Relaxed structures from a DFT study of Ti(N(CH3)2)4 adsorbed on Si/Ti-terminated C54-TiSi2(131) (axes a < b < c)

They can include metastable forms and reference structures, such as a clean host or a free molecule. Learned potentials proposed many of the starting structures, and made any amorphous part.

A slab (C8H24N4Si80Ti41), relaxed in rev-vdW-DF2 with the first 60 atoms held:
157
Lattice="15.1954 0 0 -5.8496 12.1247 0 0 0 27.5" pbc="T T F"
Si 11.738 0.119 6.04
Si 14.413 0.924 6
Ti 1.853 1.734 6.02
Si 4.489 2.544 6.04
Si 7.165 3.349 6
Ti 9.801 4.159 6.02
Si 12.437 4.969 6.04
Si -0.084 5.774 6
Ti 2.553 6.584 6.02
Si 5.189 7.394 6.04
Si 7.864 8.199 6
Ti 10.5 9.009 6.02
Si -2.059 9.819 6.04
Si 0.616 10.623 6
Ti 3.252 11.434 6.02
Si 3.791 0.17 6.575
Ti 6.427 0.98 6.595
Si 9.063 1.79 6.615
Si 11.738 2.595 6.575
Ti -0.821 3.405 6.595
Si 1.815 4.215 6.615
Si 4.49 5.019 6.575
Ti 7.126 5.83 6.595
Si 9.763 6.64 6.615
Si -2.758 7.444 6.575
Ti -0.122 8.255 6.595
Si 2.514 9.065 6.615
Si 5.189 9.869 6.575
Ti 7.826 10.679 6.595
Si -4.734 11.49 6.615
Si 10.264 0.332 8.302
Ti 12.9 1.142 8.322
Si 0.341 1.952 8.342
Si 3.016 2.757 8.302
Ti 5.652 3.567 8.322
Si 8.288 4.377 8.342
Si 10.963 5.181 8.302
Ti -1.596 5.992 8.322
Si 1.04 6.802 8.342
Si 3.715 7.606 8.302
Ti 6.351 8.417 8.322
Si 8.988 9.227 8.342
Si -3.533 10.031 8.302
Ti -0.897 10.842 8.322
Si 1.74 11.652 8.342
Ti 2.279 0.388 8.898
Si 4.915 1.198 8.918
Si 7.59 2.002 8.878
Ti 10.226 2.812 8.898
Si 12.862 3.623 8.918
Si 0.342 4.427 8.878
Ti 2.978 5.237 8.898
Si 5.614 6.048 8.918
Si 8.289 6.852 8.878
Ti 10.925 7.662 8.898
Si -1.634 8.473 8.918
Si 1.041 9.277 8.878
Ti 3.677 10.087 8.898
Si 6.313 10.898 8.918
Si 8.988 11.702 8.878
Si 14.07 2.142 10.632
Si 6.798 4.594 10.629
Si -0.451 6.995 10.618
Si 7.5 9.45 10.618
Si 0.263 11.859 10.608
Ti 8.713 0.563 10.674
Si 11.361 1.37 10.678
Ti 1.479 2.975 10.687
Si 4.117 3.799 10.675
Ti 9.424 5.415 10.686
Si 12.068 6.222 10.694
Ti 2.17 7.821 10.673
Si 4.802 8.643 10.676
Ti 10.125 10.263 10.699
Si -2.413 11.072 10.669
Si 4.823 11.13 11.127
Si 3.458 1.436 11.187
Ti 6.086 2.216 11.17
Si 8.675 3.055 11.245
Si 11.389 3.864 11.181
Ti -1.173 4.62 11.245
Si 4.139 6.293 11.164
Ti 6.765 7.068 11.192
Si -3.1 8.718 11.204
Ti -0.459 9.483 11.176
Si 0.788 0.604 11.274
Si 1.408 5.457 11.288
Si 9.384 7.896 11.277
Si 2.11 10.311 11.259
Ti 7.476 11.914 11.326
Ti 12.513 2.374 12.845
Si 2.779 3.996 12.857
Ti 5.27 4.83 12.871
Si 10.706 6.45 12.927
Ti -1.956 7.205 12.892
Si 3.455 8.844 12.903
Ti 5.971 9.664 12.858
Si -3.782 11.262 12.934
Ti -1.241 12.069 12.855
Si 7.144 0.757 12.961
Si 9.908 1.63 12.967
Si -0.082 3.13 13.036
Si 7.873 5.617 12.987
Si 0.609 7.999 12.957
Si 8.658 10.455 13.039
Si 5.772 12.113 13.328
Si 4.724 2.406 13.439
Ti 9.893 4.104 13.443
Ti 2.657 6.492 13.429
Si 7.867 8.055 13.41
Si -1.867 9.651 13.423
Ti 3.298 11.349 13.412
Si 7.221 3.224 13.48
Si 12.558 4.804 13.532
Si 0.023 5.615 13.529
Si 5.321 7.271 13.526
Si 0.702 10.468 13.473
Ti 2.035 1.593 13.617
Ti 10.614 8.984 13.644
Si 14.545 0.781 13.697
H 1.817 2.926 15.148
H -1.812 11.644 15.324
N 14.199 0.528 15.567
N 2.441 0.892 15.566
H 7.352 10.766 15.635
Ti -4.968 11.615 15.621
N 10.6 9.469 15.719
H 12.134 0.051 15.808
H -0.443 2.567 15.86
H 9.733 7.507 15.865
C 3.732 0.339 16
H 4.521 1.109 15.95
C 2.224 2.272 15.992
H 8.563 8.836 16.009
H -2.518 9.819 16.091
C 7.28 11.775 16.072
H 13.056 2.198 16.21
C 14.087 1.811 16.294
H 3.164 2.759 16.297
C 9.586 8.529 16.265
H -3.037 8.155 16.37
C -3.345 9.212 16.473
H 1.469 2.391 16.783
H -2.153 12.045 17.02
H 7.34 11.716 17.168
H 14.336 1.662 17.358
H 9.676 8.454 17.362
H -3.49 9.437 17.545
N -4.877 11.765 17.605
H 8.772 10.305 17.762
H 2.454 1.097 18.095
C 9.418 10.929 18.387
C 1.708 0.451 18.56
H 8.758 11.545 19.035
H 9.979 10.254 19.066
H 1.024 1.098 19.151
H -3.612 11.934 19.295

A slab (C8H24N4Si80Ti41), relaxed in rev-vdW-DF2 with the first 60 atoms held:
157
Lattice="15.1954 0 0 -5.8496 12.1247 0 0 0 27.5" pbc="T T F"
Si 11.738 0.119 6.04
Si 14.413 0.924 6
Ti 1.853 1.734 6.02
Si 4.489 2.544 6.04
Si 7.165 3.349 6
Ti 9.801 4.159 6.02
Si 12.437 4.969 6.04
Si -0.084 5.774 6
Ti 2.553 6.584 6.02
Si 5.189 7.394 6.04
Si 7.864 8.199 6
Ti 10.5 9.009 6.02
Si -2.059 9.819 6.04
Si 0.616 10.623 6
Ti 3.252 11.434 6.02
Si 3.791 0.17 6.575
Ti 6.427 0.98 6.595
Si 9.063 1.79 6.615
Si 11.738 2.595 6.575
Ti -0.821 3.405 6.595
Si 1.815 4.215 6.615
Si 4.49 5.019 6.575
Ti 7.126 5.83 6.595
Si 9.763 6.64 6.615
Si -2.758 7.444 6.575
Ti -0.122 8.255 6.595
Si 2.514 9.065 6.615
Si 5.189 9.869 6.575
Ti 7.826 10.679 6.595
Si -4.734 11.49 6.615
Si 10.264 0.332 8.302
Ti 12.9 1.142 8.322
Si 0.341 1.952 8.342
Si 3.016 2.757 8.302
Ti 5.652 3.567 8.322
Si 8.288 4.377 8.342
Si 10.963 5.181 8.302
Ti -1.596 5.992 8.322
Si 1.04 6.802 8.342
Si 3.715 7.606 8.302
Ti 6.351 8.417 8.322
Si 8.988 9.227 8.342
Si -3.533 10.031 8.302
Ti -0.897 10.842 8.322
Si 1.74 11.652 8.342
Ti 2.279 0.388 8.898
Si 4.915 1.198 8.918
Si 7.59 2.002 8.878
Ti 10.226 2.812 8.898
Si 12.862 3.623 8.918
Si 0.342 4.427 8.878
Ti 2.978 5.237 8.898
Si 5.614 6.048 8.918
Si 8.289 6.852 8.878
Ti 10.925 7.662 8.898
Si -1.634 8.473 8.918
Si 1.041 9.277 8.878
Ti 3.677 10.087 8.898
Si 6.313 10.898 8.918
Si 8.988 11.702 8.878
Si 14.05 2.157 10.626
Si 6.799 4.585 10.62
Si -0.453 7.011 10.621
Si 7.512 9.431 10.615
Si 0.275 11.849 10.614
Ti 8.744 0.559 10.662
Si 11.368 1.369 10.676
Ti 1.479 2.979 10.679
Si 4.116 3.805 10.687
Ti 9.424 5.404 10.673
Si 12.058 6.229 10.679
Ti 2.166 7.847 10.719
Si 4.817 8.653 10.688
Ti 10.124 10.256 10.673
Si -2.42 11.075 10.677
Si 3.45 1.442 11.186
Ti 6.069 2.211 11.212
Si 11.393 3.869 11.163
Ti -1.184 4.63 11.169
Si 4.142 6.305 11.2
Ti 6.779 7.067 11.191
Si -3.104 8.726 11.165
Ti -0.46 9.485 11.242
Si 4.844 11.125 11.202
Ti 7.492 11.908 11.173
Si 0.728 0.616 11.271
Si 8.665 3.039 11.261
Si 1.434 5.462 11.261
Si 9.368 7.89 11.275
Si 2.159 10.323 11.373
Si 10.015 1.594 12.845
Si 7.181 0.715 12.915
Ti 12.513 2.384 12.875
Si 2.757 3.989 12.901
Ti 5.285 4.796 12.886
Si 10.709 6.422 12.903
Ti -1.985 7.244 12.872
Ti 6.002 9.641 12.876
Si -3.796 11.281 12.914
Ti -1.258 12.077 12.878
Si -0.09 3.164 12.964
Si 7.867 5.589 12.957
Si 0.631 8.014 13.028
Si 8.566 10.434 12.958
Si 3.451 8.867 13.122
Ti 1.942 1.654 13.448
Ti 9.902 4.077 13.425
Si -0.086 5.603 13.361
Si 5.333 7.247 13.443
Ti 10.597 8.927 13.437
Si 6.111 12.07 13.431
Si 14.478 0.781 13.49
Si 4.62 2.39 13.53
Si 7.261 3.205 13.477
Si 12.582 4.828 13.52
Si 7.94 8.056 13.501
Si -1.968 9.688 13.484
Ti 2.599 6.502 13.592
Si 0.673 10.46 13.6
Ti 3.358 11.435 13.72
N 9.224 0.177 15.501
Ti 1.89 8.71 15.549
H 4.905 9.597 15.594
H 7.11 0.347 15.688
N 2.41 6.608 15.681
H 11.309 0.187 15.925
H 0.408 5.879 15.895
H -1.029 7.184 15.907
H 8.017 1.835 16.044
H 10.509 1.777 16.033
H 4.507 6.915 15.991
C 8.037 0.727 16.138
C 10.379 0.685 16.224
H 1.673 4.719 16.327
H 3.941 5.261 16.304
H -1.887 8.673 16.338
C 1.39 5.787 16.367
C 3.676 6.331 16.398
N 0.214 8.8 16.488
C -1.015 8.041 16.593
C 4.65 9.481 16.657
H -0.737 10.689 16.668
N 3.229 9.247 16.84
H 5.252 8.643 17.063
C 0.064 10.094 17.148
H 0.992 10.682 17.093
H 8.032 0.488 17.22
H 4.97 10.394 17.189
H 10.247 0.56 17.317
H 1.307 6.085 17.43
H 3.567 6.565 17.473
H -1.158 7.668 17.628
H -0.191 9.965 18.219
C 2.929 9.245 18.267
H 1.902 8.918 18.468
H 3.076 10.251 18.709
H 3.612 8.557 18.804

A slab (C8H24N4Si80Ti41), relaxed in rev-vdW-DF2 with the first 60 atoms held:
157
Lattice="15.1954 0 0 -5.8496 12.1247 0 0 0 27.5" pbc="T T F"
Si 11.738 0.119 6.04
Si 14.413 0.924 6
Ti 1.853 1.734 6.02
Si 4.489 2.544 6.04
Si 7.165 3.349 6
Ti 9.801 4.159 6.02
Si 12.437 4.969 6.04
Si -0.084 5.774 6
Ti 2.553 6.584 6.02
Si 5.189 7.394 6.04
Si 7.864 8.199 6
Ti 10.5 9.009 6.02
Si -2.059 9.819 6.04
Si 0.616 10.623 6
Ti 3.252 11.434 6.02
Si 3.791 0.17 6.575
Ti 6.427 0.98 6.595
Si 9.063 1.79 6.615
Si 11.738 2.595 6.575
Ti -0.821 3.405 6.595
Si 1.815 4.215 6.615
Si 4.49 5.019 6.575
Ti 7.126 5.83 6.595
Si 9.763 6.64 6.615
Si -2.758 7.444 6.575
Ti -0.122 8.255 6.595
Si 2.514 9.065 6.615
Si 5.189 9.869 6.575
Ti 7.826 10.679 6.595
Si -4.734 11.49 6.615
Si 10.264 0.332 8.302
Ti 12.9 1.142 8.322
Si 0.341 1.952 8.342
Si 3.016 2.757 8.302
Ti 5.652 3.567 8.322
Si 8.288 4.377 8.342
Si 10.963 5.181 8.302
Ti -1.596 5.992 8.322
Si 1.04 6.802 8.342
Si 3.715 7.606 8.302
Ti 6.351 8.417 8.322
Si 8.988 9.227 8.342
Si -3.533 10.031 8.302
Ti -0.897 10.842 8.322
Si 1.74 11.652 8.342
Ti 2.279 0.388 8.898
Si 4.915 1.198 8.918
Si 7.59 2.002 8.878
Ti 10.226 2.812 8.898
Si 12.862 3.623 8.918
Si 0.342 4.427 8.878
Ti 2.978 5.237 8.898
Si 5.614 6.048 8.918
Si 8.289 6.852 8.878
Ti 10.925 7.662 8.898
Si -1.634 8.473 8.918
Si 1.041 9.277 8.878
Ti 3.677 10.087 8.898
Si 6.313 10.898 8.918
Si 8.988 11.702 8.878
Si 14.054 2.163 10.627
Si 6.821 4.579 10.594
Si -0.452 7.006 10.615
Si 0.242 11.875 10.628
Ti 8.729 0.555 10.671
Si 11.367 1.357 10.673
Ti 1.478 2.989 10.669
Si 4.105 3.779 10.677
Ti 9.44 5.381 10.66
Si 12.076 6.223 10.671
Ti 2.163 7.845 10.664
Si 4.818 8.649 10.728
Si 7.492 9.431 10.667
Ti 10.122 10.262 10.677
Si -2.432 11.082 10.676
Si 3.438 1.444 11.178
Ti 6.067 2.217 11.242
Si 11.409 3.861 11.167
Ti -1.17 4.635 11.211
Si 4.12 6.266 11.152
Si 9.411 7.88 11.201
Si -3.094 8.726 11.16
Ti -0.484 9.486 11.157
Si 4.854 11.102 11.235
Ti 7.494 11.914 11.182
Si 0.73 0.626 11.268
Si 8.661 3.034 11.278
Si 1.412 5.479 11.296
Ti 6.775 7.045 11.293
Si 2.126 10.332 11.25
Si 10.017 1.573 12.833
Ti 5.319 4.744 12.839
Ti 12.528 2.377 12.873
Si 2.744 3.999 12.867
Si 10.723 6.403 12.888
Ti -1.979 7.231 12.87
Si 3.321 8.89 12.903
Si -3.788 11.275 12.893
Ti -1.289 12.094 12.884
Si 7.172 0.732 12.996
Si -0.064 3.17 12.98
Si 7.909 5.506 12.952
Si 0.578 8.019 12.95
Si 8.594 10.497 12.988
Ti 5.956 9.599 13.124
Si 5.098 7.172 13.302
Si 8.169 8.042 13.302
Ti 1.948 1.65 13.443
Ti 9.931 4.055 13.44
Ti 10.622 8.92 13.41
Si 0.605 10.452 13.381
Si 6.066 12.104 13.42
Si 14.492 0.811 13.497
Si 4.59 2.404 13.543
Si 12.593 4.816 13.531
Si -0.037 5.618 13.495
Si -1.893 9.667 13.521
Si 7.272 3.187 13.553
Ti 3.32 11.348 13.627
Ti 2.607 6.539 13.651
H 9.724 0.61 14.984
H 2.978 5.096 15.141
N 6.005 9.137 15.439
H 6.088 6.989 15.561
Ti 3.937 8.962 15.626
N 2.729 7.182 15.687
N 3.008 10.86 15.684
H 7.638 7.81 15.817
H 0.877 8.213 15.853
H 6.346 11.196 15.892
C 3.706 12.119 15.936
C 3.209 5.83 15.984
C 6.549 7.886 16.01
H 1.072 10.048 16.014
H 7.767 10.163 16.023
H 4.298 5.766 16.112
H 1.156 11.804 16.145
C 6.677 10.201 16.21
H 0.797 6.517 16.312
C 1.432 7.418 16.364
C 1.699 10.87 16.37
H 4.706 12.014 16.374
H 8.947 0.678 16.547
H 2.7 5.389 16.856
H 6.401 7.86 17.105
H 6.509 10.072 17.295
H 1.583 7.695 17.422
H 1.823 10.778 17.462
N 3.999 8.997 17.614
H 4.244 6.886 17.803
H 3.995 11.084 18.035
C 4.127 7.785 18.413
C 4.051 10.117 18.538
H 3.246 7.64 19.074
H 5.01 7.842 19.081
H 4.988 10.105 19.132
H 3.22 10.067 19.273

A slab (C8H24N4Si80Ti41), relaxed in rev-vdW-DF2 with the first 60 atoms held:
157
Lattice="15.1954 0 0 -5.8496 12.1247 0 0 0 27.5" pbc="T T F"
Si 11.738 0.119 6.04
Si 14.413 0.924 6
Ti 1.853 1.734 6.02
Si 4.489 2.544 6.04
Si 7.165 3.349 6
Ti 9.801 4.159 6.02
Si 12.437 4.969 6.04
Si -0.084 5.774 6
Ti 2.553 6.584 6.02
Si 5.189 7.394 6.04
Si 7.864 8.199 6
Ti 10.5 9.009 6.02
Si -2.059 9.819 6.04
Si 0.616 10.623 6
Ti 3.252 11.434 6.02
Si 3.791 0.17 6.575
Ti 6.427 0.98 6.595
Si 9.063 1.79 6.615
Si 11.738 2.595 6.575
Ti -0.821 3.405 6.595
Si 1.815 4.215 6.615
Si 4.49 5.019 6.575
Ti 7.126 5.83 6.595
Si 9.763 6.64 6.615
Si -2.758 7.444 6.575
Ti -0.122 8.255 6.595
Si 2.514 9.065 6.615
Si 5.189 9.869 6.575
Ti 7.826 10.679 6.595
Si -4.734 11.49 6.615
Si 10.264 0.332 8.302
Ti 12.9 1.142 8.322
Si 0.341 1.952 8.342
Si 3.016 2.757 8.302
Ti 5.652 3.567 8.322
Si 8.288 4.377 8.342
Si 10.963 5.181 8.302
Ti -1.596 5.992 8.322
Si 1.04 6.802 8.342
Si 3.715 7.606 8.302
Ti 6.351 8.417 8.322
Si 8.988 9.227 8.342
Si -3.533 10.031 8.302
Ti -0.897 10.842 8.322
Si 1.74 11.652 8.342
Ti 2.279 0.388 8.898
Si 4.915 1.198 8.918
Si 7.59 2.002 8.878
Ti 10.226 2.812 8.898
Si 12.862 3.623 8.918
Si 0.342 4.427 8.878
Ti 2.978 5.237 8.898
Si 5.614 6.048 8.918
Si 8.289 6.852 8.878
Ti 10.925 7.662 8.898
Si -1.634 8.473 8.918
Si 1.041 9.277 8.878
Ti 3.677 10.087 8.898
Si 6.313 10.898 8.918
Si 8.988 11.702 8.878
Si 14.041 2.155 10.609
Si 6.81 4.569 10.611
Si -0.437 7.02 10.628
Si 7.497 9.429 10.627
Si 0.263 11.868 10.618
Ti 8.736 0.531 10.672
Si 11.371 1.372 10.674
Ti 1.477 2.988 10.683
Si 4.115 3.8 10.697
Ti 9.427 5.41 10.665
Si 12.067 6.241 10.677
Ti 2.175 7.834 10.662
Si 4.808 8.642 10.685
Ti 10.123 10.259 10.668
Si -2.43 11.071 10.681
Ti -1.188 4.646 11.15
Si 3.42 1.428 11.205
Si 8.714 3.031 11.2
Si 11.403 3.877 11.153
Si 4.136 6.285 11.206
Ti 6.782 7.054 11.18
Si -3.104 8.73 11.178
Ti -0.475 9.49 11.245
Si 4.857 11.131 11.174
Ti 7.472 11.903 11.198
Si 0.711 0.622 11.294
Si 1.442 5.475 11.289
Si 9.375 7.898 11.264
Si 2.115 10.301 11.296
Ti 6.048 2.208 11.361
Si 10.027 1.542 12.903
Ti 12.505 2.386 12.864
Si -0.137 3.158 12.885
Si 2.742 3.983 12.936
Ti 5.311 4.793 12.859
Si 10.71 6.43 12.899
Ti -1.978 7.256 12.882
Si 3.452 8.794 12.903
Ti 5.968 9.64 12.891
Si -3.797 11.28 12.876
Ti -1.242 12.077 12.88
Si 7.214 0.652 12.984
Si 7.894 5.639 12.969
Si 0.647 7.993 12.994
Si 8.571 10.425 12.96
Si 7.477 3.209 13.305
Ti 9.933 4.069 13.406
Si -0.083 5.598 13.397
Ti 10.599 8.93 13.438
Ti 3.384 11.311 13.448
Si 14.419 0.748 13.451
Si 12.598 4.832 13.509
Si 5.392 7.215 13.457
Si 7.939 8.069 13.491
Si -1.958 9.702 13.547
Si 0.688 10.456 13.547
Si 6.04 12.09 13.534
Ti 1.835 1.686 13.639
Ti 2.634 6.417 13.641
Si 4.501 2.389 13.725
H 2.214 0.368 15.162
H 5.624 4.818 15.372
N 1.408 2.33 15.62
N 4.852 2.823 15.564
H -0.282 3.599 15.553
H 6.854 3.563 15.691
Ti 2.923 3.776 15.685
N 2.546 5.918 15.725
H 3.271 7.936 15.85
C 5.82 3.876 15.927
C 1.768 0.97 16.023
H 0.492 5.418 16.04
H 4.531 0.782 16.056
H -0.634 1.941 16.05
C 0.102 2.759 16.148
H 4.524 6.695 16.081
H 0.888 0.396 16.35
H 6.199 1.345 16.269
C 3.473 6.937 16.286
H 0.866 7.131 16.262
C 5.14 1.632 16.39
C 1.253 6.108 16.424
H 2.553 0.918 16.792
H 5.771 4.086 17.006
H 0.155 3.071 17.203
H 3.328 7.042 17.375
H 4.938 1.842 17.454
H 1.371 5.942 17.51
N 2.893 3.64 17.667
H 4.3 5.238 17.802
H 1.565 2.05 18.18
C 3.734 4.55 18.436
C 2.253 2.764 18.634
H 4.464 3.99 19.058
H 3.128 5.162 19.137
H 3.006 2.187 19.211
H 1.678 3.354 19.378
